Relaxed crystal structures

Cu5Zn4Al (P4/mmm), relaxed in r2SCAN:
{"group": "P4/mmm", "cell": {"a": 2.927, "c": 14.613}, "sites": [["Cu", "1a", 0, 0, 0], ["Cu", "2g", 0, 0, 0.1991], ["Cu", "2g", 0, 0, 0.3993], ["Al", "1d", 0.5, 0.5, 0.5], ["Zn", "2h", 0.5, 0.5, 0.0994], ["Zn", "2h", 0.5, 0.5, 0.2981]]}

Au5Zn4Al (P4/mmm), relaxed in r2SCAN:
{"group": "P4/mmm", "cell": {"a": 3.181, "c": 15.502}, "sites": [["Au", "1a", 0, 0, 0], ["Au", "2g", 0, 0, 0.1996], ["Au", "2g", 0, 0, 0.4018], ["Al", "1d", 0.5, 0.5, 0.5], ["Zn", "2h", 0.5, 0.5, 0.0994], ["Zn", "2h", 0.5, 0.5, 0.2977]]}

Zn5Ga4Al (P4/mmm), relaxed in r2SCAN:
{"group": "P4/mmm", "cell": {"a": 2.821, "c": 19.798}, "sites": [["Zn", "1a", 0, 0, 0], ["Zn", "2g", 0, 0, 0.2006], ["Zn", "2g", 0, 0, 0.4031], ["Al", "1d", 0.5, 0.5, 0.5], ["Ga", "2h", 0.5, 0.5, 0.1004], ["Ga", "2h", 0.5, 0.5, 0.3014]]}

Cu4Ga5Al (P-3m1), relaxed in r2SCAN:
{"group": "P-3m1", "cell": {"a": 4.15, "c": 9.959}, "sites": [["Al", "1a", 0, 0, 0], ["Ga", "1b", 0, 0, 0.5], ["Cu", "2d", "1/3", "2/3", 0.0733], ["Cu", "2d", "1/3", "2/3", 0.5747], ["Ga", "2d", "1/3", "2/3", 0.3193], ["Ga", "2d", "1/3", "2/3", 0.8214]]}

Cu4Au5Al (P4/m), relaxed in r2SCAN:
{"group": "P4/m", "cell": {"a": 6.581, "c": 3.409}, "sites": [["Al", "1a", 0, 0, 0], ["Cu", "4j", 0.3988, 0.205, 0], ["Au", "1d", 0.5, 0.5, 0.5], ["Au", "4k", 0.0967, 0.3016, 0.5]]}

Cu5Zn4Al (R-3m), relaxed in r2SCAN:
{"group": "R-3m", "cell": {"a": 4.131, "c": 25.405}, "sites": [["Al", "3a", 0, 0, 0], ["Cu", "6c", 0, 0, 0.0999], ["Zn", "6c", 0, 0, 0.1997], ["Cu", "6c", 0, 0, 0.2999], ["Zn", "6c", 0, 0, 0.4004], ["Cu", "3b", 0, 0, 0.5]]}

Cu4Zn5Al (R-3m), relaxed in r2SCAN:
{"group": "R-3m", "cell": {"a": 4.168, "c": 25.486}, "sites": [["Al", "3a", 0, 0, 0], ["Cu", "6c", 0, 0, 0.0997], ["Zn", "6c", 0, 0, 0.2013], ["Cu", "6c", 0, 0, 0.2998], ["Zn", "6c", 0, 0, 0.3984], ["Zn", "3b", 0, 0, 0.5]]}

Cu4Zn5Al (P4/m), relaxed in r2SCAN:
{"group": "P4/m", "cell": {"a": 6.587, "c": 2.946}, "sites": [["Al", "1a", 0, 0, 0], ["Zn", "4j", 0.4003, 0.1858, 0], ["Zn", "1d", 0.5, 0.5, 0.5], ["Cu", "4k", 0.1092, 0.2951, 0.5]]}

Ag5Zn4Al (R-3m), relaxed in r2SCAN:
{"group": "R-3m", "cell": {"a": 4.443, "c": 27.357}, "sites": [["Al", "3a", 0, 0, 0], ["Ag", "6c", 0, 0, 0.0998], ["Zn", "6c", 0, 0, 0.1993], ["Ag", "6c", 0, 0, 0.2997], ["Zn", "6c", 0, 0, 0.4004], ["Ag", "3b", 0, 0, 0.5]]}

Cu5Zn4Al (P4/m), relaxed in r2SCAN:
{"group": "P4/m", "cell": {"a": 6.552, "c": 2.915}, "sites": [["Al", "1a", 0, 0, 0], ["Zn", "4j", 0.3998, 0.2008, 0], ["Cu", "1d", 0.5, 0.5, 0.5], ["Cu", "4k", 0.0998, 0.3007, 0.5]]}

Cu5Zn4Al (P-3m1), relaxed in r2SCAN:
{"group": "P-3m1", "cell": {"a": 4.108, "c": 17.622}, "sites": [["Al", "2d", "1/3", "2/3", 0.0431], ["Cu", "2d", "1/3", "2/3", 0.9039], ["Zn", "2c", 0, 0, 0.1384], ["Cu", "2d", "1/3", "2/3", 0.1846], ["Zn", "2d", "1/3", "2/3", 0.761], ["Cu", "2c", 0, 0, 0.2845], ["Zn", "2d", "1/3", "2/3", 0.3304], ["Cu", "2d", "1/3", "2/3", 0.6171], ["Zn", "2c", 0, 0, 0.4281], ["Cu", "2d", "1/3", "2/3", 0.4745]]}
